Relaxed structures: HfSr on amorphous ZrO2

The learned potential PET-MAD made the oxide and the electrode by melting and quenching. DFT then relaxed the atoms toward forces of 0.1 eV/Å.

A periodic stack of oxide and electrode (Hf16O84Sr15Zr42), relaxed in r2SCAN:
157
Lattice="10.5 0 0 0 10.5 0 0 0 25.0236" pbc="T T T"
O 6.605 5.354 0.006
Zr 3.244 2.705 0.191
O 2.713 7.291 0.207
Zr 1.07 5.839 0.34
Zr 3.492 9.644 0.261
Zr 9.228 9.296 0.524
Zr 9.912 2.377 0.786
O 8.02 7.631 0.885
Zr 6.714 1.102 1
O 5.139 2.796 1.219
O 0.089 7.721 1.228
O 4.948 8.346 1.275
O 10.467 0.293 1.364
O 7.863 2.86 1.411
O 0.207 4.193 1.38
O 3.265 0.795 1.53
O 4.671 5.734 1.63
Zr 6.409 4.441 1.748
O 7.598 9.894 1.758
O 2.606 3.118 2.125
O 2.415 8.976 2.19
O 1.857 5.999 2.347
Zr 6.692 8.127 2.392
Zr 3.571 7.191 2.571
Zr 1.536 0.347 2.67
O 7.32 6.009 2.802
O 5.776 0.923 2.922
O 0.091 2.245 3.166
Zr 4.208 2.403 3.208
Zr 0.565 7.62 3.162
Zr 1.179 4.089 3.318
O 5.69 3.845 3.664
O 5.174 7.473 3.832
O 9.067 7.948 3.911
O 10.448 5.742 3.957
O 0.6 9.584 3.963
O 8.575 0.595 4.173
O 2.755 1.095 4.214
O 3 4.016 4.379
Zr 8.486 5.955 4.379
O 2.337 7.431 4.429
Zr 6.603 0.441 4.713
O 8.255 3.986 4.838
Zr 9.473 2.285 5.034
O 5.001 1.957 5.193
Zr 9.503 9.557 5.326
O 0.644 3.502 5.386
Zr 6.203 3.591 5.626
Zr 5.926 8.082 5.639
O 7.277 6.504 5.918
O 5.187 10.048 6.041
Zr 3.477 0.746 6.057
O 7.407 1.969 6.107
Zr 2.502 3.981 6.295
O 7.701 9.296 6.257
O 10.003 0.821 6.371
Zr 2.18 7.657 6.383
O 0.114 8.308 6.601
O 4.625 4.254 6.664
O 4.239 7.572 6.748
O 2.56 9.683 6.877
O 2.11 5.753 7.144
O 2.623 2.149 7.267
Sr 8.551 7.428 7.971
Sr 0.799 0.046 8.254
Sr 7.697 1.087 8.34
Sr 4.604 5.842 8.451
Sr 4.524 9.322 8.609
Sr 3.254 2.525 9.872
Sr 0.819 6.15 10.529
Hf 6.686 7.878 11.187
Sr 6.954 4.271 11.422
Hf 8.761 9.825 11.402
Hf 10.375 1.743 11.539
Hf 5.611 0.381 11.59
Hf 3.822 7.833 11.605
Hf 1.774 9.89 11.634
Hf 3.322 4.951 12.804
Hf 8.993 7.384 13.074
Hf 2.346 1.822 13.194
Hf 7.887 1.568 13.287
Hf 1.759 7.656 13.629
Hf 5.003 2.518 13.759
Hf 5.464 6.809 13.819
Hf 6.996 9.337 13.78
Hf 3.892 9.85 13.891
Hf 10.337 10.312 13.857
Sr 10.405 4.16 14.028
Sr 6.93 4.731 16.323
Sr 2.832 5.61 16.519
Sr 9.313 7.874 16.604
Sr 6.813 0.958 16.685
Sr 1.561 1.34 17.429
Sr 5.264 8.097 17.48
O 6.784 2.961 17.973
O 4.876 5.188 18.011
O 0.429 7.001 18.085
O 3.089 7.526 18.304
O 8.674 5.034 18.464
O 7.583 7.865 18.457
O 8.371 0.972 18.704
O 3.612 2.174 18.746
O 5.776 10.181 18.73
O 2.211 4.701 18.777
O 0.08 3.077 18.962
O 2.549 10.097 19.023
Zr 5.178 3.505 19.09
Zr 0.226 5.278 19.215
Zr 1.338 8.382 19.23
Zr 8.532 2.944 19.253
Zr 7.714 9.764 19.556
Zr 3.519 6.148 19.706
O 9.72 9.151 19.681
Zr 4.143 0.463 19.799
Zr 7.652 6.361 19.89
O 5.583 6.882 20.13
O 6.844 4.367 20.204
Zr 2.105 3.287 20.39
O 4.104 4.285 20.735
O 5.505 2.049 20.803
O 9.577 6 20.805
O 7.64 8.071 21.155
O 8.955 2.951 21.268
O 8.033 0.054 21.437
O 2.93 1.246 21.43
O 1.055 8.567 21.428
O 3.433 7.123 21.531
O 5.024 9.928 21.473
Zr 9.594 9.046 21.752
Zr 5.437 7.965 21.904
Zr 6.156 4.035 22.145
O 1.268 3.165 22.331
Zr 10.089 4.59 22.406
O 10.298 0.348 22.525
Zr 3.073 4.945 22.617
O 7.831 5.146 22.57
Zr 4.995 1.177 22.737
Zr 8.593 1.569 22.775
O 5.108 5.638 22.811
Zr 1.578 1.128 23.017
Zr 2.187 7.866 23.036
O 1.266 6.019 23.088
O 6.72 2.295 23.173
O 4.294 3.156 23.238
O 6.396 7.659 23.628
O 4.121 8.49 23.586
O 9.232 8.382 23.682
O 9.558 2.995 23.865
O 3.392 0.93 23.996
Zr 8.026 6.56 24.141
O 1.743 9.618 24.096
O 9.787 5.595 24.321
O 5.58 0.262 24.644
Zr 4.722 6.604 24.651
O 8.495 0.73 24.768
O 2.692 4.607 24.778
O 1.296 2.051 24.857

A periodic stack of oxide and electrode (Hf16O84Sr15Zr42), relaxed in r2SCAN:
157
Lattice="10.5 0 0 0 10.5 0 0 0 24.7528" pbc="T T T"
Zr 4.03 10.397 0.007
O 5.705 7.066 0.063
Zr 7.255 0.748 0.195
Zr 2.367 3.592 0.246
O 2.922 1.571 0.639
Zr 8.968 3.318 0.799
O 0.498 4.489 1.017
O 3.139 6.388 1.084
Zr 6.909 5.983 1.242
Zr 1.902 8.12 1.271
Zr 9.086 8.485 1.388
O 5.378 0.671 1.484
O 0.066 6.896 1.599
O 7.428 2.253 1.681
O 0.399 9.492 1.845
O 3.266 9.609 1.949
O 10.134 2.465 2.24
O 3.175 3.62 2.164
O 8.433 4.834 2.2
O 8.47 10.403 2.201
O 5.695 4.993 2.509
O 7.638 7.585 2.483
Zr 3.7 1.699 2.605
Zr 10.453 0.685 2.902
Zr 10.42 5.275 3.011
Zr 3.58 5.58 2.99
Zr 6.866 0.643 3.304
O 1.889 1.09 3.343
O 2.307 7.503 3.328
O 5.518 2.328 3.621
O 5.722 9.434 3.567
Zr 7.071 3.895 3.757
Zr 3.778 8.943 3.833
O 1.681 5.05 3.937
O 4.781 7.049 3.981
O 7.969 2.013 4.398
O 10.146 6.821 4.364
O 9.271 4.245 4.5
Zr 6.83 7.957 4.597
O 4.011 4.377 4.654
O 7.156 5.886 4.745
O 3.979 0.609 4.793
O 7.812 9.801 4.771
O 10.364 0.461 4.935
O 2.567 9.101 5.44
Zr 1.359 7.337 5.495
Zr 1.981 0.896 5.597
Zr 4.791 2.434 5.727
O 6.306 3.851 5.711
Zr 9.416 2.454 5.815
O 0.901 2.732 5.832
Zr 5.172 5.69 5.844
Zr 2.272 4.251 5.896
Zr 9.031 5.739 5.955
O 8.312 7.691 6.249
Zr 9.174 9.618 6.242
O 3.038 6.304 6.259
O 5.644 7.79 6.299
O 0.474 5.729 6.657
O 0.345 8.642 6.712
O 9.047 0.975 7.183
O 8.9 3.864 7.152
Sr 4.308 9.67 7.289
O 5.191 1.483 7.435
O 2.185 0.572 7.524
Sr 7.308 2.073 8.487
Sr 7.132 7.467 8.498
Sr 3.281 6.114 8.822
Sr 3.319 2.262 9.023
Sr 10.244 4.777 9.011
Sr 0.569 9.943 9.095
Hf 5.336 10.469 10.831
Hf 6.266 4.273 11.377
Hf 5.465 7.282 11.416
Hf 2.859 8.674 11.389
Hf 7.865 9.091 11.618
Hf 0.833 6.569 11.999
Hf 3.419 4.887 12.192
Hf 8.239 6.178 12.307
Hf 2.755 0.697 12.543
Hf 7.507 1.232 12.495
Sr 0.137 2.89 12.592
Hf 4.949 2.309 13.015
Hf 0.476 9.194 13.075
Hf 5.147 9.527 13.366
Hf 5.679 5.79 13.886
Hf 2.974 7.187 13.94
Hf 7.532 3.715 14.061
Sr 7.883 8.752 15.126
Sr 10.399 6.106 15.52
Sr 2.784 3.808 15.751
Sr 2.682 9.688 16.142
Sr 5.696 1.398 16.454
Sr 9.49 1.118 16.871
O 7.358 10.272 16.928
O 1.079 4.856 17.294
Sr 6.287 5.511 17.548
O 4.804 9.984 17.926
O 3.862 4.583 17.973
Zr 2.721 6.246 18.187
O 2.044 8.385 18.347
O 6.175 2.894 18.388
O 9.273 2.839 18.542
Zr 0.06 8.591 18.511
O 9.953 6.644 18.705
Zr 6.782 9.589 18.717
O 9.074 9.976 18.93
Zr 10.453 4.535 18.96
O 4.168 7.318 19.256
O 7.235 7.609 19.367
Zr 3.616 9.47 19.484
Zr 4.55 3.423 19.611
Zr 7.666 3 19.784
O 1.693 5.566 19.775
O 7.1 0.751 19.9
O 5.654 5.091 19.873
O 8.486 4.88 20.013
O 4.155 1.073 20.298
O 5.419 9.29 20.456
Zr 8.937 6.787 20.606
Zr 5.563 6.955 20.788
Zr 9.058 0.052 20.897
O 10.14 8.631 20.864
O 3.033 3.36 20.997
O 0.276 3.712 20.972
O 5.937 2.827 21.218
O 2.372 9.678 21.184
O 8.621 2.052 21.362
Zr 2.419 1.329 21.556
Zr 5.757 0.654 21.681
Zr 1.781 4.865 21.7
O 0.337 0.725 21.876
O 7.421 6.91 21.94
O 2.633 6.912 21.954
O 7.594 9.819 22.024
O 10.493 6.388 22.104
Zr 1.238 8.278 22.215
O 4.954 5.462 22.328
O 5.08 7.918 22.541
Zr 10.089 2.572 22.641
O 3.859 0.797 22.852
O 1.625 2.752 23.136
Zr 5.791 3.8 23.237
O 6.339 1.824 23.463
Zr 6.951 8.203 23.462
O 9.567 4.256 23.672
Zr 3.917 6.622 23.734
O 1.935 5.342 23.752
O 5.831 9.929 23.971
O 0.608 8.04 24.158
O 9.013 1.705 24.255
O 4.188 4.095 24.34
Zr 10.404 6.021 24.294
O 3.066 8.619 24.278
O 7.098 4.417 24.602
O 8.226 9.444 24.603
O 8.466 6.928 24.702

A periodic stack of oxide and electrode (Hf16O84Sr15Zr42), relaxed in r2SCAN:
157
Lattice="10.5 0 0 0 10.5 0 0 0 24.7826" pbc="T T T"
Zr 4.568 0.308 0.046
Zr 7.461 8.851 0.017
Zr 7.831 1.673 0.093
Zr 3.941 3.517 0.193
O 9.556 2.846 0.313
O 1.635 7.75 0.303
O 9.367 7.782 0.447
O 8.779 10.352 0.82
O 0.779 0.606 0.866
O 7.536 5.603 1.119
O 3.297 9.979 1.387
O 6.062 10.497 1.548
O 0.161 5.382 1.619
O 4.372 7.648 1.558
Zr 5.466 6.037 1.736
O 1.384 3.015 1.757
O 3.675 4.851 1.816
O 4.182 2.217 1.875
O 7.569 2.417 1.944
O 7.126 8.051 1.868
Zr 2.373 1.224 2.16
Zr 8.917 6.697 2.235
Zr 2.055 8.331 2.182
Zr 9.66 3.293 2.308
Zr 9.999 10.115 2.538
Zr 5.32 8.916 2.91
Zr 5.864 1.683 3.033
Zr 1.994 4.664 3.013
O 10.467 8.064 2.995
O 8.598 4.727 3.248
O 2.081 6.596 3.306
O 1.536 10.118 3.255
O 10.065 1.595 3.354
O 5.732 6.623 3.624
O 4.507 0.279 3.72
O 3.563 8.499 4.012
O 0.335 3.933 4.107
O 2.348 1.906 4.251
O 8.573 6.937 4.423
O 7.218 1.454 4.529
O 5.21 3.005 4.483
O 9.153 9.773 4.469
O 6.391 9.001 4.673
O 2.97 4.738 4.847
Zr 2.76 10.237 5.025
Zr 9.238 4.98 5.14
Zr 3.03 6.852 5.194
Zr 0.386 2.122 5.324
Zr 6.692 7.101 5.502
Zr 10.072 8.171 5.467
Zr 3.492 2.917 5.777
O 0.238 6.128 5.776
Zr 7.646 10.206 5.754
O 0.891 0.309 5.946
Zr 6.713 2.938 5.918
O 7.249 4.977 5.931
O 1.915 8.423 5.936
O 9.151 3.04 6.096
O 4.735 6.821 6.189
O 3.653 0.781 6.494
O 1.676 2.993 6.732
O 7.035 1.336 7.112
O 4.956 3.352 7.099
O 10.194 7.976 7.632
Sr 0.62 5.789 8.132
Sr 5.171 5.586 8.197
Hf 8.368 8.365 8.226
Sr 1.363 9.643 8.161
Sr 5.307 10.491 8.235
Sr 8.834 1.806 8.687
Sr 2.869 2.808 9.299
Sr 7.859 5.117 10.914
Hf 2.937 7.134 10.886
Hf 5.901 8.016 10.912
Hf 8.054 9.985 11.098
Hf 10.275 8.16 11.279
Hf 5.852 1.894 11.521
Hf 3.73 9.967 11.661
Hf 0.794 0.532 11.941
Hf 4.501 4.795 12.024
Sr 0.764 4.772 12.4
Hf 8.465 1.824 12.681
Hf 3.254 2.233 12.682
Hf 7.781 7.583 13.141
Hf 1.682 8.38 13.269
Hf 4.515 7.542 13.364
Hf 6.326 10.105 13.498
Hf 9.467 9.809 13.727
Sr 6.31 3.359 14.842
Sr 2.981 10.457 15.415
Sr 2.874 4.969 15.674
Sr 10.342 2.069 15.754
Sr 10.232 7.279 16.076
Sr 6.12 7.252 16.765
O 1.552 6.028 17.646
O 4.017 4.531 17.899
O 2.507 9.996 17.872
O 10.329 1.574 18.197
O 4.223 7.684 18.242
O 5.024 1.223 18.311
O 6.825 3.445 18.254
O 10.217 8.245 18.312
O 6.55 9.198 18.42
Zr 0.574 10.083 18.5
Sr 7.6 1.038 18.567
Zr 4.433 9.768 18.592
Zr 3.23 6.157 18.928
Zr 4.891 3.1 19.048
O 9.672 4.279 19.227
Zr 0.209 6.112 19.189
Zr 8.125 8.143 19.324
O 6.656 6.364 19.454
Zr 7.72 4.647 19.627
Zr 0.286 2.62 19.954
O 9.066 9.945 19.964
O 1.481 4.481 20.145
O 1.871 7.298 20.14
O 1.262 0.653 20.155
O 3.614 2.449 20.54
O 9.487 7.052 20.522
O 3.968 9.903 20.528
O 4.082 5.372 20.646
O 6.142 3.597 20.694
O 9.131 2.116 20.816
O 6.671 0.735 21.018
O 7.095 8.273 21.238
Zr 5.825 6.3 21.467
Zr 2.681 0.855 21.574
O 7.765 5.445 21.695
Zr 8.685 0.349 21.8
Zr 2.664 4.235 21.871
O 4.442 7.797 21.975
Zr 2.364 7.865 21.997
Zr 5.605 9.539 21.99
O 1.426 2.485 22.082
Zr 5.881 2.327 22.324
Zr 8.957 7.121 22.45
O 4.504 0.701 22.685
O 2.39 6.033 22.809
O 2.007 9.759 22.779
O 4.218 3.468 22.872
O 0.453 7.586 22.906
O 8.947 9.103 23.069
O 10.061 0.879 23.277
O 7.553 3.034 23.268
O 7.192 0.319 23.384
O 9.54 5.48 23.619
O 7.141 7.106 23.586
Zr 7.373 5.02 23.888
O 5.46 9.149 24.024
O 1.856 4.099 24.147
Zr 0.843 2.193 24.262
Zr 0.814 5.975 24.394
Zr 0.21 9.348 24.353
O 2.86 1.641 24.583
O 5.642 2.087 24.582
O 5.44 4.847 24.754

A periodic stack of oxide and electrode (Hf16O84Sr15Zr42), relaxed in r2SCAN:
157
Lattice="10.5 0 0 0 10.5 0 0 0 24.5507" pbc="T T T"
Zr 7.688 5.038 0.103
Zr 0.435 7.01 0.059
Zr 7.249 8.485 0.112
O 8.625 2.789 0.196
Zr 6.74 1.555 0.279
O 8.132 10.311 0.344
Zr 3.996 6.236 0.351
Zr 3.947 9.726 0.454
O 2.164 5.71 0.824
O 10.434 1.136 1.171
O 8.231 7.091 1.272
O 0.258 3.702 1.368
O 3.384 8.015 1.463
O 10.488 8.909 1.512
O 2.602 0.271 1.642
O 5.065 0.967 1.58
O 5.781 8.888 1.729
O 2.866 3.461 2.043
O 0.164 6.377 2.045
O 7.792 4.37 2.076
O 5.072 5.867 2.051
O 7.429 1.56 2.286
Zr 9.162 2.666 2.271
Zr 1.448 4.812 2.625
Zr 0.84 10.442 2.701
Zr 3.58 1.852 2.806
Zr 9.35 7.564 3.022
Zr 6.422 10.434 3.088
Zr 4.357 7.593 3.205
Zr 6.355 4.827 3.416
O 8.19 9.322 3.376
O 9.905 1.21 3.703
O 2.678 6.329 3.748
O 10.021 3.852 3.832
O 4.874 3.424 3.943
O 1.976 1.244 4.002
O 7.768 6.433 4.033
O 4.823 0.775 4.239
O 0.243 9.078 4.236
O 5.643 8.812 4.349
O 2.023 3.901 4.599
O 5.244 6.149 4.727
O 10.332 6.525 4.74
O 7.347 3.815 4.908
O 7.271 0.811 5.009
Zr 0.584 2.455 5.059
Zr 8.982 10.264 5.118
Zr 1.725 7.676 5.165
Zr 3.615 4.92 5.3
Zr 9.009 5.049 5.365
Zr 5.755 2.258 5.633
Zr 6.755 7.499 5.68
Zr 4.329 9.708 5.767
O 8.241 8.755 6.216
O 10.204 0.92 6.305
O 10.097 3.799 6.515
O 2.582 6.189 6.513
O 2.503 9.113 6.479
O 4.737 3.853 6.598
O 7.714 6.055 6.775
O 4.746 0.896 6.865
O 5.281 8.254 6.876
Sr 1.414 0.226 7.908
Sr 1.409 4.52 8.035
Sr 8.928 2.131 8.063
Sr 6.151 4.892 8.293
Sr 3.433 7.703 8.53
Sr 8.744 7.815 8.497
Sr 5.096 1.181 9.304
Hf 9.148 4.4 10.737
Hf 0.616 6.451 10.884
Hf 7.926 10.366 10.933
Hf 0.197 9.484 11.06
Hf 5.734 8.267 11.647
Sr 1.546 2.492 11.937
Hf 8.702 7.509 11.996
Hf 3.027 9.58 11.981
Hf 3.235 6.627 12.086
Sr 6.011 4.556 12.346
Hf 8.468 2.324 12.689
Hf 5.971 0.31 13.048
Hf 10.026 5.041 13.279
Hf 0.846 7.822 13.465
Hf 9.14 10.149 13.568
Hf 4.268 8.429 14.177
Hf 7.076 8.411 14.465
Sr 1.862 10.323 15.889
Sr 9.415 2.363 16.036
Sr 5.939 5.343 16.003
Sr 2.346 5.563 15.953
Sr 5.562 1.42 16.301
Sr 9.308 6.73 16.262
O 4.161 6.655 17.057
Hf 5.489 8.446 17.148
O 7.701 1.797 17.752
O 7.585 5.311 17.866
O 0.406 2.627 17.957
O 5.315 3.355 18.05
O 0.698 9.838 18.061
O 2.937 1.145 18.241
O 5.622 10.352 18.167
O 0.27 6.289 18.258
O 2.641 4.537 18.603
Zr 7.296 3.491 18.747
Zr 7.642 10.264 18.673
Zr 0.619 4.361 19.024
Zr 7.335 7.022 19.019
Zr 4.156 6.809 19.084
Zr 0.535 8.128 19.148
Zr 0.884 1.04 19.191
Zr 3.724 2.859 19.226
O 8.885 8.613 19.336
Zr 3.814 9.927 19.279
O 2.535 8.193 19.355
O 9.436 0.883 19.737
O 9.11 3.983 19.837
O 1.76 2.588 20.341
O 5.849 6.274 20.295
O 4.365 1.127 20.543
O 6.78 2.87 20.583
O 1.99 10.439 20.727
O 7.183 10.374 20.667
O 0.721 5.19 20.91
O 4.056 3.817 21.013
O 8.424 6.743 21.022
O 4.563 8.945 21.077
O 3.428 6.739 21.214
O 0.365 8.305 21.161
Zr 8.482 1.691 21.345
Zr 8.769 8.75 21.557
Zr 9.241 5.048 21.696
Zr 2.513 5.021 21.93
Zr 5.472 0.073 22.05
Zr 2.59 1.539 22.14
Zr 2.365 8.488 22.071
Zr 5.391 7.056 22.159
O 9.678 3.004 22.28
O 9.263 0.071 22.389
Zr 5.653 3.477 22.396
O 6.837 8.562 22.494
O 7.39 4.668 22.569
O 6.936 1.613 22.737
O 4.45 1.927 22.989
O 1.71 6.554 23.038
O 3.337 10.226 22.986
O 1.934 3.436 23.085
O 4.415 5.22 23.086
O 0.977 1.087 23.37
O 4.074 7.9 23.582
O 9.254 8.21 23.597
O 9.671 5.397 23.798
O 1.293 8.848 23.854
Zr 0.207 2.841 24.083
O 6.32 6.582 24.125
O 5.735 10.212 24.065
Zr 10.165 10.125 24.236
O 6.132 3.533 24.522

A periodic stack of oxide and electrode (Hf16O84Sr15Zr42), relaxed in r2SCAN:
157
Lattice="10.5 0 0 0 10.5 0 0 0 24.5045" pbc="T T T"
Zr 1.909 2.78 0.203
Zr 1.956 8.332 0.162
Zr 9.586 0.493 0.288
O 0.345 9.42 0.371
Zr 7.364 3.192 0.502
O 3.128 4.382 0.578
Zr 9.698 6.024 0.641
O 5.91 10.099 0.964
O 3.561 6.823 1.103
O 3.298 1.663 1.232
O 0.931 6.861 1.213
O 6.144 7.442 1.347
O 3.08 9.465 1.313
O 0.632 1.57 1.417
O 0.708 4.235 1.471
O 5.797 4.635 1.542
O 8.547 4.601 1.55
O 5.946 2.058 1.651
O 8.472 1.866 1.791
O 8.604 9.823 1.839
Zr 2.302 5.494 2.092
O 8.908 7.102 2.171
Zr 6.992 0.396 2.501
Zr 7.141 5.99 2.642
Zr 4.346 8.198 2.564
Zr 2.255 0.706 2.773
Zr 9.965 3.014 2.848
Zr 5.341 3.334 3.277
O 3.459 4.407 3.396
Zr 9.49 8.655 3.407
O 5.78 9.455 3.505
O 2.779 7.047 3.61
O 5.458 6.721 3.672
O 3.211 9.631 3.719
O 0.572 10.043 3.723
O 3.84 1.779 3.779
O 1.213 2.306 3.865
O 6.977 4.35 3.858
O 10.135 4.621 4.035
O 6.34 1.515 4.198
O 9.144 1.856 4.468
O 8.073 6.971 4.499
O 8.168 9.677 4.506
O 0.167 7.612 4.786
Zr 4.489 0.164 5.065
Zr 3.896 6.004 5.086
Zr 6.467 8.202 5.056
Zr 2.111 8.659 5.238
Zr 2.813 2.969 5.267
Zr 0.293 0.936 5.362
O 4.847 4.035 5.376
Zr 9.621 5.911 5.389
Zr 7.62 0.987 5.737
O 2.247 4.8 5.771
O 5.708 6.58 6.231
O 6.179 9.95 6.195
O 2.855 7.225 6.476
O 4.049 1.712 6.568
O 1.339 2.158 6.639
Zr 6.475 4.65 6.644
O 1.04 9.824 6.657
O 8.479 5.024 6.834
O 9.264 0.715 6.875
O 6.913 2.49 6.9
Hf 2.509 0.59 7.476
Sr 4.757 8.293 7.854
Sr 1.968 5.548 7.993
Hf 5.261 2.257 8.269
Sr 9.79 9.226 8.26
Sr 9.053 2.421 8.62
Sr 8.715 5.807 9.308
Hf 5.255 4.968 9.654
Hf 4.175 0.2 10.252
Hf 3.18 2.975 10.404
Hf 1.201 0.513 10.82
Hf 7.017 10.432 10.791
Hf 6.43 7.68 10.863
Hf 5.984 2.535 11.166
Sr 2.111 7.653 11.506
Hf 9.144 9.024 11.983
Hf 9.057 1.415 12.108
Hf 0.854 2.952 12.314
Hf 3.329 1.417 12.83
Sr 4.258 4.925 13.122
Sr 8.452 5.499 13.166
Sr 5.293 9.174 13.606
Hf 0.821 10.43 13.584
Sr 6.908 1.971 14.652
Sr 0.044 2.65 15.817
Hf 2.756 0.23 15.935
Sr 1.369 6.921 16.016
Sr 9.041 9.353 16.414
Sr 5.271 7.044 16.636
O 2.02 1.879 16.817
O 7.65 0.787 16.899
Hf 5.725 0.06 17.095
Sr 3.938 3.236 17.06
O 3.013 7.336 17.744
O 10.22 7.116 17.923
O 10.077 1.61 18.111
O 1.586 4.884 18.132
O 4.716 5.082 18.385
O 6.953 6.723 18.356
O 5.383 9.092 18.388
O 8.634 4.059 18.476
Zr 8.046 1.934 18.618
Zr 3.162 9.178 18.581
Zr 1.495 1.268 18.688
Zr 6.694 4.785 18.94
Zr 10.239 5.211 19.004
Zr 3.042 5.888 19.195
O 3.266 2.308 19.449
O 8.376 9.087 19.4
O 1.136 9.726 19.525
Zr 10.164 8.183 19.651
Zr 5.042 1.003 19.844
Zr 6.51 8.002 19.844
O 6.488 2.838 19.907
O 1.291 6.779 20.24
O 4.417 7.479 20.3
O 9.163 6.477 20.408
O 3.483 10.063 20.572
O 8.759 1.378 20.732
O 0.178 4.236 20.676
O 6.317 10.076 20.707
O 1.215 1.726 20.856
O 2.858 4.784 20.886
O 6.477 5.494 20.868
Zr 2.953 2.843 21.496
O 10.072 9.11 21.548
Zr 8.195 10.07 21.52
O 4.795 2.047 21.571
Zr 1.224 10.339 21.629
O 8.284 3.929 21.797
O 7.317 8.013 21.794
Zr 6.19 3.56 21.932
Zr 9.888 2.725 21.988
Zr 1.311 5.63 21.984
Zr 4.003 8.43 22.073
Zr 8.128 6.062 22.225
O 4.434 4.27 22.782
O 0.034 0.866 22.944
O 1.336 3.627 22.869
O 2.368 9.364 22.91
O 2.539 6.91 22.987
O 10.087 5.737 23.105
O 5.06 9.792 23.176
O 2.961 1.644 23.279
O 5.234 7.241 23.295
O 6.267 2.163 23.596
O 6.819 4.831 23.638
O 8.036 10.099 23.559
O 9.069 2.577 23.95
O 8.211 7.084 24.077
Zr 6.656 8.539 24.176
Zr 4.756 0.984 24.314
Zr 4.813 5.5 24.321

A periodic stack of oxide and electrode (Hf16O84Sr15Zr42), relaxed in r2SCAN:
157
Lattice="10.5 0 0 0 10.5 0 0 0 25.1043" pbc="T T T"
Zr 0.43 10.151 0.06
O 10.16 8.252 0.159
O 0.344 5.143 0.43
Zr 3.77 10.308 0.447
Zr 7.764 1.661 0.573
Zr 6.53 8.357 0.587
Zr 3.384 3.223 0.664
O 7.085 3.764 1.006
O 5.39 6.558 1.029
O 7.106 10.204 1.198
O 1.526 2.585 1.279
O 9.471 2.719 1.386
Zr 10.387 6.675 1.454
O 1.993 10.194 1.495
O 4.406 1.527 1.724
O 4.692 8.916 1.68
O 1.781 7.402 1.868
O 10.127 0.07 2.148
O 3.446 4.773 2.05
Zr 3.79 7.195 2.316
O 7.493 7.978 2.511
O 9.087 5.515 2.592
O 7.54 1.61 2.675
Zr 0.463 1.994 2.914
Zr 7.951 3.737 2.899
Zr 8.258 9.841 2.928
O 9.937 8.056 3.196
Zr 1.164 9.177 3.218
Zr 5.464 1.276 3.452
O 3.162 8.727 3.697
O 5.919 3.193 3.797
O 4.64 6.374 4.012
O 6.478 10.117 4.019
O 1.895 3.057 4.052
O 9.599 3.051 4.059
Zr 3.142 4.671 4.077
Zr 8.447 6.787 4.115
O 1.165 0.522 4.276
O 7.384 5.063 4.445
O 1.904 6.105 4.372
O 3.964 0.946 4.833
O 8.957 10.143 4.883
O 1.113 8.733 5.362
Zr 3.291 9.563 5.518
O 9.787 6.115 5.63
O 7.292 7.767 5.586
O 4.037 3.711 5.715
Zr 5.292 7.201 5.73
Zr 6.268 3.705 5.792
Zr 2.5 2.175 5.914
Zr 10.027 3.969 5.953
Zr 7.143 10.126 6.006
O 6.639 1.569 6.091
Zr 1.211 6.787 6.24
O 5.193 9.25 6.263
Zr 0.082 10.421 6.295
O 0.383 2.063 6.509
O 3.291 7.492 6.518
O 1.465 4.486 6.566
O 8.126 3.844 6.684
O 5.786 5.573 6.74
O 2.267 0.206 6.816
O 8.738 10.294 7.427
Sr 8.038 6.208 7.708
Sr 3.675 5.112 7.934
Sr 8.013 2.011 8.358
Hf 1.012 3.213 8.514
Sr 2.62 9.21 8.883
Hf 9.431 9.464 9.315
Hf 0.38 6.516 9.909
Sr 4.426 2.103 10.142
Hf 6.65 9.466 10.686
Hf 0.808 1.204 10.81
Hf 9.59 3.789 10.805
Hf 8.368 7.22 11.025
Hf 1.812 4.097 11.312
Hf 8.685 0.687 11.757
Sr 3.974 6.838 11.942
Hf 0.159 8.811 12.051
Sr 6.699 3.783 12.806
Hf 10.347 5.793 12.825
Hf 0.17 2.655 13.37
Sr 3.575 0.281 13.483
Hf 3.077 3.86 14.006
Sr 7.491 8.512 13.972
Hf 4.936 5.892 15.272
Sr 1.827 6.713 15.63
Sr 8.373 5.138 16.019
Hf 5.012 3.325 16.284
Sr 8.004 1.45 16.357
Sr 1.848 1.562 17.024
Sr 5.29 9.065 17.192
Sr 9.717 8.631 17.448
O 7.592 9.872 17.667
O 1.208 6.922 17.998
O 9.028 6.296 18.149
Hf 5.567 5.557 18.161
O 4.63 3.471 18.364
O 1.184 3.321 18.686
O 0.185 0.22 18.795
O 7.989 1.86 18.854
Zr 0.123 5.248 18.87
O 3.506 9.072 18.875
Zr 2.735 7.228 19.238
O 2.969 1.619 19.325
Zr 10.064 2.208 19.294
O 5.654 0.686 19.432
Zr 6.305 2.957 19.578
Zr 7.586 10.496 19.572
Zr 2.983 3.672 19.722
O 4.17 5.813 19.698
Zr 8.031 6.765 19.881
O 8.902 8.718 19.863
O 6.865 4.94 20.083
Zr 3.836 0.114 20.213
O 9.529 3.867 20.315
O 1.679 5.413 20.283
O 1.46 8.178 20.633
Zr 0.114 9.749 20.644
O 9.306 0.881 20.97
O 6.23 7.388 20.969
O 4.748 3.683 21.134
O 1.853 0.061 21.518
O 2.03 3.166 21.523
O 7.177 2.382 21.573
Zr 5.293 5.721 21.642
O 7.01 10.082 21.574
O 4.051 8.968 21.657
O 4.265 1.243 21.946
O 8.555 6.272 21.998
Zr 8.521 4.082 22.075
O 3.293 6.381 22.328
Zr 1.651 5.086 22.442
Zr 2.321 8.295 22.52
Zr 5.89 8.676 22.559
O 9.894 9.384 22.628
Zr 8.336 0.562 22.826
Zr 2.344 1.623 22.781
Zr 5.5 2.557 22.9
O 6.633 4.496 22.892
O 10.315 4.427 22.985
O 0.813 6.948 23.04
O 5.671 6.771 23.436
Zr 9.23 7.509 23.456
O 8.769 2.676 23.742
O 7.594 8.828 23.806
O 6.617 1.265 23.99
O 0.766 1.375 24.002
O 2.152 3.733 24.048
O 2.243 9.545 24.148
O 3.657 1.548 24.396
O 5.064 9.283 24.354
O 4.837 3.887 24.468
O 9.063 0.382 24.777
Zr 0.095 3.293 24.781
Zr 6.369 5.305 24.876
O 8.045 6.552 24.988
